Relaxed structures: Fm-3m Al(111) on P2/c YTaO4(001)

4 cells of Al(111) on 1 of YTaO4(001), with [1-21] along [100]; the film is strained by +4.9% and −3.4% in the plane and −0.1% along its normal. The learned potential PET-MAD placed the film on the substrate, for up to three pairs of terminations. DFT then relaxed up to 6 Å on each side of the interface, with the rest of the substrate held and the rest of the film rigid, and the same atoms of each slab alone.

The slab of P2/c YTaO4(001) alone (28 O, 7 Ta and 7 Y atoms), relaxed in r2SCAN+rVV10:
42
Lattice="5.1082 0 0 0 5.4317 0 0 0 32" pbc="T T F"
O 0.202 2.719 7.035
O 3.307 0.319 7.206
Ta 4.409 1.507 8.083
Y 1.83 4.14 8.125
O 0.621 0.375 8.834
O 3.093 2.471 9.175
O 0.446 2.992 9.645
O 3.041 5.033 9.899
Y 1.645 1.291 10.725
Ta 4.214 3.819 10.736
O 0.248 5.043 11.543
O 2.868 3.033 11.95
O 0.135 2.419 12.161
O 2.726 0.444 12.578
Ta 3.907 1.658 13.37
Y 1.353 4.16 13.37
O 5.089 0.444 14.163
O 2.576 2.378 14.645
O 4.938 3.053 14.725
O 2.425 4.988 15.207
Y 1.053 1.271 16
Ta 3.607 3.774 16
O 4.788 4.988 16.792
O 2.275 3.053 17.275
O 4.637 2.378 17.354
O 2.124 0.444 17.836
Ta 3.306 1.658 18.629
Y 0.752 4.16 18.629
O 4.488 0.444 19.422
O 1.969 2.416 19.846
O 4.346 3.036 20.045
O 1.853 5.035 20.459
Y 0.455 1.289 21.272
Ta 2.997 3.807 21.261
O 4.159 5.035 22.101
O 1.661 2.974 22.363
O 4.121 2.474 22.806
O 1.473 0.364 23.16
Ta 2.791 1.515 23.895
Y 0.265 4.141 23.884
O 3.904 0.337 24.773
O 1.904 2.717 24.956
